Relaxed structures from a DFT study of a Si vacancy near the interface of SiO2 on Si(001) (model 3)

They can include metastable forms and reference structures, such as a clean host or a free molecule. Learned potentials proposed many of the starting structures, and made any amorphous part.

A periodic cell (H6O69Si132), relaxed in r2SCAN:
207
Lattice="10.8886 0 0 0 10.8886 0 0.5359 0.1607 30.0152" pbc="T T T"
O 2.803 8.152 0.174
O 8.385 2.638 0.26
Si 4.148 8.963 0.493
Si 1.608 7.035 0.639
H 2.817 0.696 0.652
Si 4.326 4.059 0.682
Si 7.522 7.313 0.736
Si 9.154 9.092 0.722
Si 7.24 1.557 0.776
Si 9.591 3.625 0.795
Si 1.472 0.562 1.249
Si 2.807 5.399 1.899
Si 8.416 5.426 1.943
Si 5.683 8.118 2.05
Si 0.066 8.197 1.972
Si 0.273 2.474 2.143
Si 5.618 2.702 2.071
Si 8.316 10.839 2.08
Si 1.429 9.78 3.081
Si 4.096 1.257 3.21
Si 6.958 4.157 3.326
Si 4.186 6.776 3.288
Si 1.52 4.055 3.37
Si 9.713 6.771 3.365
Si 6.87 9.616 3.445
Si 9.651 1.309 3.482
Si 2.843 8.331 4.496
Si 5.508 0.132 4.72
Si 2.95 2.714 4.674
Si 8.296 2.783 4.712
Si 0.182 5.446 4.728
Si 5.577 5.479 4.703
Si 8.299 8.169 4.685
Si 0.162 10.874 4.758
Si 1.547 6.913 5.97
Si 4.193 9.575 6.015
Si 1.527 1.403 6.05
Si 6.941 1.417 6.071
Si 4.226 4.117 6.065
Si 9.687 4.1 6.079
Si 6.936 6.839 6.068
Si 9.664 9.521 6.075
Si 8.316 0.045 7.414
Si 0.157 2.738 7.431
Si 5.595 2.777 7.431
Si 2.885 5.535 7.384
Si 8.31 5.464 7.415
Si 0.156 8.175 7.404
Si 5.558 8.218 7.399
Si 2.851 10.915 7.414
Si 1.524 4.137 8.748
Si 4.218 1.405 8.754
Si 9.675 1.387 8.808
Si 6.962 4.118 8.802
Si 9.688 6.815 8.765
Si 4.233 6.859 8.801
Si 1.493 9.553 8.779
Si 6.927 9.583 8.765
Si 5.563 0.072 10.127
Si 2.888 2.775 10.125
Si 11.045 5.453 10.129
Si 8.302 8.186 10.085
Si 8.31 2.756 10.176
Si 5.608 5.486 10.153
Si 2.856 8.217 10.16
Si 11.037 10.905 10.159
Si 1.538 1.394 11.486
Si 6.893 1.423 11.528
Si 4.258 4.118 11.516
Si 9.698 4.117 11.526
Si 1.516 6.799 11.499
Si 6.98 6.847 11.507
Si 9.638 9.523 11.47
Si 4.21 9.619 11.505
Si 11.08 2.737 12.844
Si 10.974 8.115 12.813
Si 5.598 8.25 12.799
Si 8.23 10.868 12.793
Si 2.869 0.074 12.925
Si 2.923 5.478 12.878
Si 8.34 5.484 12.899
Si 5.576 2.801 12.969
Si 9.618 1.338 14.052
Si 1.449 9.467 14.107
Si 1.583 4.08 14.219
Si 4.3 6.919 14.192
Si 6.905 9.55 14.245
Si 6.987 4.188 14.325
Si 9.679 6.818 14.319
Si 4.217 1.439 14.374
Si 10.899 10.775 15.374
Si 8.396 2.702 15.515
Si 2.833 8.206 15.507
Si 11.118 5.414 15.581
Si 5.781 5.783 15.644
Si 8.277 8.217 15.637
Si 5.598 10.928 15.668
Si 3.059 2.997 15.761
O 1.077 0.903 16.098
Si 10.125 3.669 16.775
Si 7.284 1.179 16.913
Si 4.234 4.654 16.865
Si 1.808 6.591 16.878
Si 4.021 9.655 16.889
Si 9.419 9.783 16.899
Si 0.83 2.024 17.242
O 2.345 2.627 17.252
Si 6.927 7.157 17.256
O 3.033 5.641 17.419
O 8.366 10.937 17.43
H 3.111 10.59 17.609
H 9.716 4.051 18.139
O 6.769 2.026 18.214
O 5.029 4.04 18.15
O 1.09 7.238 18.19
O 10.007 9.025 18.235
Si 5.396 8.562 18.391
O 11.198 1.222 18.553
Si 6.328 3.432 18.882
O 7.572 4.482 18.911
O 9.576 6.464 18.949
Si 10.635 7.702 18.945
Si 8.001 6.048 19.134
O 6.012 9.839 19.253
O 4.794 7.537 19.541
Si 10.931 1.243 20.144
O 5.873 3.139 20.39
O 11.068 8.134 20.445
O 9.347 1.191 20.536
O 0.69 2.615 20.668
O 7.745 6.337 20.732
Si 5.673 10.418 20.735
O 4.685 0.805 20.768
O 0.711 10.78 20.763
O 3.283 2.983 21.005
Si 4.59 7.68 21.148
Si 4.742 2.358 21.232
O 1.607 4.971 21.426
Si 10.945 9.435 21.398
O 7.053 10.914 21.396
O 3.068 7.266 21.503
Si 8.616 0.25 21.649
Si 1.806 3.35 21.565
O 4.943 9.216 21.554
O 9.36 9.701 21.637
O 5.549 6.698 21.996
Si 7.043 6.12 22.183
Si 2.361 6.075 22.338
O 7.015 4.56 22.646
O 5.23 2.536 22.772
O 0.777 9.157 22.809
O 8.787 0.922 23.105
O 1.554 2.799 23.059
O 3.506 5.237 23.122
O 7.752 6.961 23.379
O 1.388 6.7 23.462
Si 6.236 3.5 23.604
H 2.032 3.179 23.803
Si 0.688 8.058 23.987
O 10.056 7.705 24.327
O 7.236 2.55 24.447
Si 8.086 1.175 24.53
O 5.38 4.36 24.683
Si 3.937 5.075 24.659
Si 8.597 7.206 24.738
O 7.138 10.783 24.909
O 2.789 4.108 25.286
O 1.385 8.637 25.309
O 4.008 6.517 25.373
O 9.261 1.359 25.629
O 8.697 5.807 25.568
O 7.965 8.374 25.687
O 5.439 8.755 25.723
Si 6.857 9.535 25.913
H 2.893 10.587 25.87
O 0.691 2.699 26.081
Si 4.528 7.61 26.444
Si 2.182 9.447 26.457
Si 1.969 3.558 26.564
Si 10.142 2.211 26.679
O 9.329 3.581 27.018
Si 8.912 5.151 27.035
O 3.263 8.389 27.092
O 2.953 2.588 27.399
O 1.555 4.852 27.434
O 6.851 10.198 27.407
O 5.159 4.09 27.476
O 5.357 6.785 27.58
O 1.166 9.991 27.592
O 7.516 5.266 27.833
O 10.086 6.003 27.795
O 10.454 1.226 27.938
O 5.21 1.416 27.865
Si 4.388 2.794 28.105
Si 5.94 5.367 28.13
Si 6.118 0.24 28.503
Si 0.556 5.491 28.53
Si 11.119 10.797 28.639
O 9.969 9.779 29.184
O 1.37 6.663 29.297
H 7.642 7.278 29.342
O 5.113 10.121 29.339
O 7.198 0.928 29.465
O 11.003 4.316 29.54
O 4.142 3.14 29.667
O 5.7 5.283 29.734
O 1.072 0.329 29.95

A periodic cell (H6O69Si132), relaxed in r2SCAN:
207
Lattice="10.8886 0 0 0 10.8886 0 0.5359 0.1607 30.0152" pbc="T T T"
O 8.357 2.643 0.244
O 2.812 8.131 0.2
H 2.797 1.344 0.657
Si 7.205 1.557 0.717
Si 4.273 4.155 0.658
Si 7.585 7.322 0.715
Si 9.544 3.647 0.796
Si 1.592 7.179 0.777
Si 9.206 9.116 0.793
Si 3.949 9.191 0.781
Si 1.505 0.813 1.136
Si 2.77 5.439 1.943
Si 8.419 5.431 1.918
Si 5.694 8.081 1.907
Si 5.588 2.716 1.991
Si 0.169 2.478 2.141
Si 8.218 10.835 2.057
Si 0.075 8.444 2.268
Si 2.811 10.297 2.597
Si 4.234 1.241 3.33
Si 1.504 4.011 3.346
Si 6.981 4.098 3.299
Si 4.281 6.745 3.252
Si 9.631 1.188 3.437
Si 9.726 6.759 3.365
Si 6.856 9.495 3.405
Si 2.997 8.408 4.402
Si 0.108 10.52 4.487
Si 2.874 2.624 4.67
Si 8.335 2.712 4.696
Si 0.201 5.423 4.71
Si 5.578 5.385 4.691
Si 8.258 8.073 4.688
Si 5.619 10.912 4.78
Si 1.474 1.141 5.889
Si 1.593 6.936 5.871
Si 4.217 4.021 6.032
Si 9.724 4.037 6.049
Si 9.638 9.417 6.038
Si 6.992 1.384 6.086
Si 6.93 6.728 6.069
Si 4.268 9.5 6.058
Si 0.172 2.586 7.33
Si 2.887 5.492 7.312
Si 5.592 2.708 7.423
Si 8.333 5.375 7.402
Si 0.171 8.108 7.361
Si 5.595 8.117 7.42
Si 2.852 10.829 7.376
Si 8.34 10.863 7.403
Si 4.212 1.328 8.726
Si 1.533 4.037 8.655
Si 9.711 6.739 8.733
Si 9.697 1.313 8.785
Si 6.97 4.045 8.787
Si 4.233 6.769 8.784
Si 1.498 9.476 8.753
Si 6.954 9.505 8.757
Si 2.894 2.715 10.087
Si 5.616 5.413 10.139
Si 11.057 5.353 10.075
Si 2.857 8.135 10.136
Si 8.331 8.111 10.069
Si 11.053 10.833 10.139
Si 5.564 10.882 10.1
Si 8.318 2.678 10.154
Si 1.546 1.334 11.46
Si 6.893 1.347 11.503
Si 4.261 4.048 11.495
Si 9.703 4.046 11.498
Si 1.517 6.71 11.466
Si 6.988 6.782 11.486
Si 4.211 9.543 11.481
Si 9.653 9.454 11.455
Si 11.083 2.671 12.822
Si 10.983 8.04 12.791
Si 5.602 8.184 12.782
Si 8.233 10.796 12.773
Si 5.578 2.731 12.948
Si 2.928 5.409 12.859
Si 8.345 5.418 12.876
Si 2.875 10.897 12.901
Si 9.616 1.276 14.028
Si 1.452 9.403 14.088
Si 1.581 4.018 14.201
Si 4.299 6.856 14.177
Si 6.902 9.488 14.231
Si 6.984 4.128 14.304
Si 9.677 6.758 14.3
Si 4.216 1.376 14.356
Si 10.893 10.711 15.354
Si 8.392 2.642 15.49
Si 2.834 8.147 15.496
Si 11.119 5.359 15.56
Si 5.779 5.724 15.634
Si 8.267 8.151 15.625
Si 3.052 2.935 15.747
Si 5.599 10.872 15.655
O 1.056 0.839 16.099
Si 10.114 3.621 16.749
Si 7.283 1.13 16.903
Si 4.23 4.594 16.852
Si 1.801 6.535 16.87
Si 4.019 9.604 16.875
Si 9.41 9.722 16.877
Si 0.811 1.974 17.23
O 2.331 2.568 17.234
Si 6.916 7.105 17.258
O 3.027 5.582 17.405
O 8.362 10.882 17.41
H 3.101 10.545 17.577
O 5.029 3.984 18.135
H 9.69 4.011 18.106
O 6.781 1.986 18.204
O 1.078 7.175 18.184
O 10.004 8.969 18.21
Si 5.391 8.527 18.392
O 11.16 1.204 18.551
Si 6.327 3.386 18.88
O 7.566 4.443 18.924
Si 10.626 7.654 18.94
O 9.563 6.42 18.96
Si 7.987 6.009 19.154
O 6.006 9.807 19.249
O 4.784 7.508 19.542
Si 10.915 1.223 20.147
O 5.863 3.099 20.386
O 11.05 8.108 20.434
O 9.337 1.183 20.57
O 0.694 2.583 20.668
Si 5.666 10.393 20.731
O 0.696 10.751 20.739
O 4.674 0.777 20.757
O 7.729 6.308 20.751
O 3.276 2.956 21.023
Si 4.571 7.66 21.149
Si 4.735 2.325 21.237
O 1.594 4.953 21.391
Si 10.93 9.413 21.384
O 7.042 10.891 21.397
O 3.043 7.258 21.491
O 4.929 9.195 21.547
Si 1.797 3.335 21.568
O 9.349 9.686 21.64
Si 8.601 0.233 21.676
O 5.527 6.683 22.003
Si 7.02 6.108 22.207
Si 2.324 6.064 22.314
O 6.982 4.548 22.666
O 5.234 2.495 22.772
O 0.772 9.143 22.79
O 8.755 0.89 23.142
O 1.526 2.814 23.07
O 3.47 5.231 23.103
O 1.322 6.674 23.421
O 7.715 6.948 23.414
Si 6.204 3.482 23.619
H 1.947 3.237 23.825
Si 0.655 8.043 23.964
O 10.013 7.742 24.312
O 7.222 2.559 24.47
Si 8.089 1.195 24.578
Si 3.902 5.106 24.645
O 5.311 4.327 24.678
Si 8.571 7.224 24.766
O 7.154 10.819 25.021
O 2.706 4.236 25.313
O 4.017 6.561 25.315
O 1.377 8.596 25.281
O 9.291 1.43 25.64
O 8.719 5.833 25.604
O 7.936 8.383 25.727
O 5.415 8.776 25.673
H 2.874 10.576 25.782
Si 6.819 9.543 25.971
O 0.655 2.852 26.173
Si 4.515 7.638 26.413
Si 2.17 9.448 26.401
Si 1.952 3.692 26.633
Si 10.127 2.274 26.734
O 9.271 3.61 27.097
Si 8.918 5.196 27.083
O 3.248 8.408 27.063
O 2.962 2.676 27.373
O 5.222 4.116 27.467
O 5.345 6.809 27.539
O 1.138 10.016 27.507
O 6.698 10.131 27.488
O 1.622 4.976 27.571
O 10.103 6.038 27.838
O 5.16 1.436 27.89
O 7.527 5.357 27.876
O 10.464 1.253 27.962
Si 4.397 2.848 28.081
Si 5.945 5.423 28.131
Si 6.01 0.23 28.577
Si 0.553 5.573 28.638
Si 11.185 10.829 28.619
H 7.791 7.306 29.298
O 10.103 9.811 29.276
O 7.197 0.949 29.399
O 1.227 6.769 29.514
O 5.013 10.273 29.543
O 4.114 3.263 29.62
O 11.001 4.33 29.569
O 5.691 5.357 29.738
O 1.282 0.378 29.827

A periodic cell (H6O69Si132, charge +1, net moment 1 μB), relaxed in r2SCAN:
207
Lattice="10.8886 0 0 0 10.8886 0 0.5359 0.1607 30.0152" pbc="T T T"
O 2.804 8.11 0.13
O 8.381 2.624 0.214
Si 4.179 8.874 0.4
Si 4.303 4.066 0.637
Si 1.6 7.011 0.608
Si 7.258 1.529 0.732
Si 7.538 7.308 0.696
Si 9.174 9.096 0.707
Si 9.577 3.618 0.758
H 2.874 0.854 0.923
Si 1.457 0.585 1.279
Si 2.79 5.381 1.878
Si 8.422 5.425 1.909
Si 5.672 2.753 1.996
Si 5.681 8.079 2.009
Si 0.071 8.182 1.953
Si 0.21 2.461 2.137
Si 8.313 10.83 2.068
Si 1.388 9.757 3.098
Si 1.479 4.048 3.335
Si 6.975 4.176 3.325
Si 4.171 6.76 3.265
Si 4.312 1.458 3.402
Si 9.712 6.761 3.351
Si 6.869 9.581 3.403
Si 9.617 1.297 3.495
Si 2.833 8.311 4.486
Si 2.864 2.74 4.708
Si 8.277 2.776 4.716
Si 0.165 5.432 4.72
Si 5.558 5.472 4.688
Si 8.286 8.145 4.67
Si 5.553 0.045 4.768
Si 0.123 10.852 4.765
Si 1.533 6.894 5.963
Si 4.165 9.538 6.029
Si 1.492 1.364 6.066
Si 6.944 1.413 6.093
Si 4.224 4.112 6.069
Si 9.676 4.087 6.08
Si 6.923 6.821 6.061
Si 9.636 9.496 6.079
Si 0.14 2.722 7.438
Si 5.573 2.755 7.439
Si 8.296 5.448 7.414
Si 2.868 5.52 7.386
Si 0.141 8.153 7.4
Si 5.55 8.193 7.403
Si 2.837 10.895 7.423
Si 8.306 10.91 7.429
Si 4.202 1.385 8.763
Si 9.664 1.37 8.816
Si 1.512 4.117 8.751
Si 6.95 4.1 8.801
Si 4.224 6.836 8.804
Si 9.675 6.795 8.765
Si 1.476 9.529 8.78
Si 6.911 9.564 8.772
Si 2.874 2.757 10.131
Si 11.032 5.434 10.129
Si 8.292 8.167 10.088
Si 5.55 10.94 10.133
Si 8.297 2.737 10.178
Si 5.598 5.465 10.156
Si 2.844 8.195 10.16
Si 11.026 10.884 10.162
Si 1.527 1.373 11.49
Si 6.881 1.404 11.53
Si 4.249 4.098 11.52
Si 9.687 4.096 11.527
Si 1.506 6.778 11.499
Si 6.971 6.826 11.508
Si 9.628 9.502 11.473
Si 4.198 9.597 11.507
Si 11.069 2.717 12.846
Si 10.966 8.094 12.813
Si 5.59 8.229 12.799
Si 8.219 10.848 12.793
Si 2.913 5.459 12.879
Si 8.331 5.464 12.9
Si 2.859 10.941 12.927
Si 5.568 2.781 12.971
Si 9.607 1.317 14.051
Si 1.443 9.444 14.109
Si 1.574 4.059 14.22
Si 4.293 6.897 14.192
Si 6.897 9.53 14.244
Si 6.979 4.168 14.327
Si 9.673 6.797 14.319
Si 4.21 1.417 14.373
Si 10.893 10.755 15.371
Si 8.39 2.682 15.515
Si 2.831 8.187 15.508
Si 11.111 5.393 15.582
Si 5.775 5.763 15.643
Si 8.274 8.2 15.633
Si 5.591 10.907 15.667
Si 3.054 2.976 15.759
O 1.073 0.892 16.076
Si 10.121 3.646 16.777
Si 7.277 1.159 16.913
Si 4.229 4.633 16.866
Si 1.803 6.571 16.875
Si 4.018 9.636 16.893
Si 9.416 9.764 16.9
Si 0.826 1.999 17.236
O 2.341 2.604 17.247
Si 6.925 7.138 17.249
O 3.026 5.619 17.414
O 8.359 10.917 17.423
H 3.103 10.574 17.603
O 5.023 4.018 18.148
H 9.711 4.027 18.14
O 6.76 2.005 18.21
O 1.088 7.224 18.183
O 10.001 9.003 18.232
Si 5.402 8.546 18.392
O 11.193 1.182 18.536
Si 6.325 3.412 18.88
O 7.569 4.462 18.895
O 9.576 6.439 18.93
Si 10.631 7.68 18.941
Si 8.001 6.025 19.122
O 6.024 9.819 19.251
O 4.806 7.515 19.536
Si 10.939 1.211 20.131
O 5.878 3.123 20.39
O 11.062 8.106 20.441
O 9.356 1.165 20.531
O 0.706 2.585 20.637
O 7.749 6.317 20.718
Si 5.688 10.395 20.736
O 4.7 0.782 20.766
O 0.719 10.75 20.752
O 3.294 2.952 21.014
Si 4.601 7.658 21.143
Si 4.755 2.333 21.235
O 1.618 4.946 21.396
Si 10.952 9.409 21.392
O 7.066 10.891 21.402
Si 1.81 3.323 21.546
O 3.076 7.245 21.491
Si 8.629 0.23 21.65
O 4.957 9.191 21.551
O 9.371 9.681 21.646
O 5.556 6.672 21.992
Si 7.053 6.098 22.17
Si 2.37 6.045 22.312
O 7.036 4.539 22.638
O 5.255 2.508 22.772
O 0.79 9.123 22.8
O 1.533 2.785 23.041
O 8.809 0.913 23.104
O 3.519 5.205 23.093
O 1.399 6.66 23.444
O 7.764 6.943 23.364
Si 6.258 3.48 23.597
H 2.026 3.155 23.78
Si 0.702 8.018 23.968
O 10.074 7.663 24.327
Si 8.108 1.162 24.527
O 7.261 2.54 24.454
Si 3.954 5.055 24.628
O 5.397 4.344 24.671
Si 8.608 7.18 24.722
O 7.156 10.77 24.898
O 2.807 4.094 25.268
O 4.019 6.499 25.344
O 1.405 8.591 25.293
O 9.274 1.327 25.646
O 8.687 5.78 25.558
O 7.983 8.352 25.674
O 5.456 8.736 25.677
H 2.909 10.564 25.814
Si 6.873 9.512 25.881
O 0.699 2.693 26.048
Si 4.546 7.596 26.4
Si 2.208 9.424 26.414
Si 1.977 3.547 26.534
Si 10.166 2.196 26.67
O 9.345 3.558 27.022
Si 8.912 5.125 27.019
O 3.295 8.382 27.067
O 2.952 2.572 27.38
O 1.562 4.836 27.416
O 6.848 10.163 27.387
O 5.16 4.078 27.456
O 5.379 6.779 27.545
O 1.199 9.975 27.556
O 5.216 1.404 27.841
O 7.522 5.234 27.836
O 10.081 5.983 27.785
O 10.527 1.239 27.947
Si 4.389 2.78 28.071
Si 5.944 5.358 28.097
Si 6.118 0.219 28.463
Si 0.555 5.471 28.5
Si 11.203 10.803 28.618
O 10.041 9.82 29.203
O 1.354 6.651 29.278
H 7.658 7.272 29.303
O 5.099 10.113 29.314
O 7.194 0.893 29.445
O 11.019 4.302 29.53
O 4.146 3.121 29.642
O 5.677 5.295 29.705
O 1.246 0.299 29.896

A periodic cell (H6O69Si132, charge +1, net moment 1 μB), relaxed in r2SCAN:
207
Lattice="10.8886 0 0 0 10.8886 0 0.5359 0.1607 30.0152" pbc="T T T"
O 8.319 2.767 0.225
O 2.793 8.263 0.178
Si 4.379 4.207 0.605
Si 3.949 9.361 0.612
Si 1.341 1.348 0.708
Si 7.205 1.655 0.719
Si 9.456 3.805 0.817
Si 1.611 7.275 0.753
Si 7.532 7.439 0.758
Si 9.194 9.204 0.807
Si 2.76 5.454 1.845
Si 2.932 0.141 1.932
Si 5.609 8.233 1.897
Si 5.677 2.878 2.029
Si 8.395 5.581 1.961
Si 8.215 0.033 2.058
Si 10.921 2.611 2.162
Si 0.127 8.528 2.295
Si 4.247 6.757 3.184
Si 4.28 1.446 3.302
Si 1.474 4.082 3.307
Si 7.033 4.206 3.356
Si 9.747 6.86 3.403
Si 6.838 9.572 3.392
Si 9.622 1.234 3.464
Si 0.152 10.521 4.446
Si 5.547 0.061 4.732
Si 2.838 2.706 4.654
Si 8.306 2.727 4.743
Si 0.153 5.422 4.721
Si 5.555 5.447 4.716
Si 2.993 8.013 4.739
Si 8.234 8.141 4.69
Si 1.47 1.183 5.866
Si 4.191 4.06 6.042
Si 4.192 9.542 6.036
Si 9.647 9.457 6.024
Si 6.928 1.386 6.088
Si 9.686 4.053 6.077
Si 1.504 6.784 6.058
Si 6.908 6.793 6.074
Si 0.149 2.595 7.334
Si 5.559 2.729 7.431
Si 2.878 5.417 7.438
Si 8.297 5.413 7.412
Si 11.008 8.13 7.413
Si 5.557 8.153 7.429
Si 2.804 10.858 7.388
Si 8.315 10.88 7.395
Si 4.175 1.353 8.735
Si 1.488 4.001 8.725
Si 9.657 1.337 8.783
Si 6.932 4.079 8.789
Si 4.204 6.806 8.809
Si 9.659 6.763 8.768
Si 1.461 9.504 8.772
Si 6.922 9.54 8.763
Si 2.863 2.703 10.136
Si 11.018 5.369 10.098
Si 8.28 8.133 10.093
Si 5.535 10.913 10.108
Si 8.287 2.71 10.154
Si 5.59 5.44 10.159
Si 2.823 8.169 10.155
Si 11.008 10.86 10.151
Si 1.505 1.338 11.493
Si 6.864 1.382 11.505
Si 4.229 4.072 11.508
Si 9.665 4.068 11.515
Si 1.484 6.735 11.474
Si 6.953 6.806 11.513
Si 9.612 9.482 11.466
Si 4.183 9.572 11.492
Si 11.047 2.695 12.839
Si 10.948 8.062 12.795
Si 5.568 8.212 12.798
Si 8.197 10.828 12.78
Si 2.896 5.437 12.866
Si 8.316 5.44 12.896
Si 2.845 10.911 12.922
Si 5.556 2.761 12.955
Si 9.578 1.302 14.04
Si 1.42 9.417 14.098
Si 1.549 4.048 14.206
Si 4.266 6.881 14.186
Si 6.874 9.518 14.239
Si 6.955 4.153 14.32
Si 9.651 6.784 14.31
Si 4.194 1.402 14.356
Si 10.87 10.74 15.358
Si 8.365 2.669 15.508
Si 2.805 8.169 15.505
Si 11.092 5.387 15.572
Si 5.756 5.758 15.637
Si 8.249 8.188 15.625
Si 3.039 2.971 15.734
Si 5.571 10.901 15.662
O 1.047 0.883 16.06
Si 10.096 3.643 16.759
Si 7.255 1.154 16.917
Si 4.209 4.625 16.854
Si 1.778 6.56 16.883
Si 3.989 9.633 16.875
Si 9.393 9.754 16.888
Si 0.809 2.002 17.212
O 2.327 2.597 17.218
Si 6.899 7.137 17.247
O 3.002 5.603 17.408
O 8.339 10.907 17.413
H 3.068 10.572 17.576
O 5.005 4.002 18.127
H 9.683 4.021 18.122
O 6.749 2.003 18.215
O 1.061 7.206 18.192
O 9.983 8.994 18.213
Si 5.37 8.556 18.381
O 11.182 1.217 18.525
Si 6.301 3.41 18.882
O 7.542 4.466 18.899
O 9.545 6.44 18.938
Si 10.604 7.678 18.945
Si 7.97 6.03 19.132
O 5.987 9.838 19.229
O 4.765 7.531 19.521
Si 10.913 1.239 20.118
O 5.836 3.137 20.386
O 11.017 8.129 20.441
O 9.324 1.184 20.483
O 0.671 2.6 20.665
O 7.706 6.336 20.72
Si 5.656 10.417 20.718
O 0.696 10.772 20.716
O 4.668 0.803 20.751
O 3.252 2.963 21.031
Si 4.553 7.684 21.129
Si 4.716 2.348 21.24
O 1.586 4.972 21.374
Si 10.929 9.446 21.381
O 7.04 10.904 21.372
O 3.025 7.28 21.467
O 4.918 9.216 21.529
Si 8.598 0.277 21.628
Si 1.773 3.355 21.565
O 9.356 9.735 21.662
O 5.504 6.7 21.978
Si 6.998 6.128 22.174
Si 2.315 6.084 22.294
O 6.964 4.571 22.634
O 5.219 2.519 22.773
O 0.801 9.177 22.771
O 8.762 1.022 23.048
O 1.494 2.861 23.077
O 3.458 5.262 23.099
O 1.319 6.694 23.404
O 7.698 6.969 23.373
Si 6.19 3.519 23.604
H 1.925 3.296 23.819
Si 0.657 8.068 23.932
O 10.007 7.773 24.234
Si 8.13 1.28 24.504
O 7.215 2.613 24.462
Si 3.917 5.188 24.635
O 5.305 4.373 24.663
Si 8.577 7.247 24.703
O 7.246 10.862 24.931
O 4.096 6.663 25.26
O 1.352 8.601 25.272
O 2.718 4.367 25.365
O 9.361 1.547 25.526
O 8.74 5.863 25.553
O 7.952 8.4 25.669
O 5.444 8.919 25.699
H 2.796 10.63 25.772
Si 6.903 9.613 25.907
O 0.729 2.9 26.264
Si 4.551 7.739 26.379
Si 2.134 9.472 26.381
Si 10.146 2.338 26.689
Si 2.026 3.762 26.688
Si 8.962 5.264 27.039
O 3.251 8.462 27.026
O 9.295 3.672 27.072
O 3.092 2.766 27.381
O 5.323 4.218 27.42
O 6.928 10.235 27.417
O 5.39 6.911 27.505
O 1.082 10.005 27.497
O 5.316 1.487 27.699
O 1.697 5.005 27.686
O 10.173 6.103 27.759
O 10.362 1.249 27.889
O 7.599 5.478 27.876
Si 4.574 2.893 27.997
Si 6.01 5.536 28.092
Si 6.122 0.289 28.451
Si 0.57 5.661 28.645
Si 11.078 10.832 28.552
H 7.812 7.386 29.332
O 10.018 9.807 29.251
O 5.089 10.234 29.283
O 7.17 1.027 29.433
O 1.207 6.888 29.518
O 4.471 3.163 29.596
O 10.951 4.479 29.623
O 5.718 5.474 29.7
O 1.102 0.409 29.8
H 2.403 2.535 29.82
